Relaxed structures: F-43m AlSb(110) on F-43m LuNiSb(110)

1 cell of AlSb(110) on 1 of LuNiSb(110), with [1-10] along [1-10]; the film is strained by +0.5% and +0.5% in the plane and −0.3% along its normal. The learned potential PET-MAD placed the film on the substrate, for up to three pairs of terminations. DFT then relaxed up to 6 Å on each side of the interface, with the rest of the substrate held and the rest of the film rigid, and the same atoms of each slab alone.

The interface (11 Al, 11 Lu, 11 Ni and 22 Sb atoms), relaxed in r2SCAN+rVV10:
55
Lattice="4.3831 0 0 0 6.1986 0 0 0 60.48" pbc="T T F"
Lu 0 0.015 7.245
Sb 4.383 3.116 7.158
Ni 2.192 4.602 7.394
Sb 2.191 0.011 9.434
Ni 0 1.529 9.448
Lu 2.191 3.095 9.424
Sb 0 3.094 11.632
Ni 2.191 4.648 11.627
Lu 0 6.194 11.634
Sb 2.192 0 13.818
Ni 0 1.55 13.818
Lu 2.192 3.099 13.818
Lu 0 0 16.009
Sb 0 3.099 16.009
Ni 2.192 4.649 16.009
Sb 2.192 0 18.201
Ni 0 1.55 18.201
Lu 2.192 3.099 18.201
Lu 0 0 20.392
Sb 0 3.099 20.392
Ni 2.192 4.649 20.392
Sb 2.192 0 22.584
Ni 0 1.55 22.584
Lu 2.192 3.099 22.584
Sb 0 3.101 24.772
Ni 2.192 4.649 24.771
Lu 0 6.196 24.762
Ni 0 1.545 26.95
Sb 2.192 6.197 26.936
Lu 2.192 3.097 26.976
Ni 2.192 4.684 29.106
Lu 0 6.191 29.078
Sb 0 3.147 29.158
Sb 2.191 6.188 31.29
Al 0 1.725 31.474
Al 2.19 4.777 33.538
Sb 4.382 3.244 33.617
Sb 2.189 0.112 35.731
Al 4.381 1.647 35.755
Sb 4.38 3.218 37.912
Al 2.191 4.761 37.912
Sb 2.188 0.119 40.086
Al 4.382 1.662 40.086
Sb 4.38 3.218 42.26
Al 2.191 4.761 42.26
Sb 2.188 0.119 44.434
Al 4.382 1.662 44.434
Sb 4.38 3.218 46.608
Al 2.191 4.761 46.608
Sb 2.193 0.096 48.799
Al 0.002 1.645 48.762
Sb 0.002 3.244 50.915
Al 2.196 4.793 51.043
Al 4.38 1.191 52.569
Sb 2.188 6.135 53.358

The strained slab of F-43m AlSb(110) alone (11 Al and 11 Sb atoms), relaxed in r2SCAN+rVV10:
22
Lattice="4.3831 0 0 0 6.1986 0 0 0 35.84" pbc="T T F"
Sb 2.182 6.126 6.824
Al 4.374 1.184 7.611
Al 2.191 4.787 9.139
Sb 4.38 3.238 9.264
Sb 2.188 0.093 11.381
Al 4.38 1.641 11.418
Sb 4.375 3.214 13.57
Al 2.186 4.757 13.57
Sb 2.183 0.115 15.744
Al 4.377 1.658 15.744
Sb 4.375 3.214 17.919
Al 2.186 4.757 17.918
Sb 2.183 0.115 20.093
Al 4.377 1.658 20.092
Sb 4.375 3.214 22.267
Al 2.186 4.757 22.267
Al 4.38 1.641 24.42
Sb 2.188 0.091 24.458
Sb 4.38 3.24 26.574
Al 2.191 4.789 26.701
Al 4.375 1.187 28.227
Sb 2.183 6.13 29.016
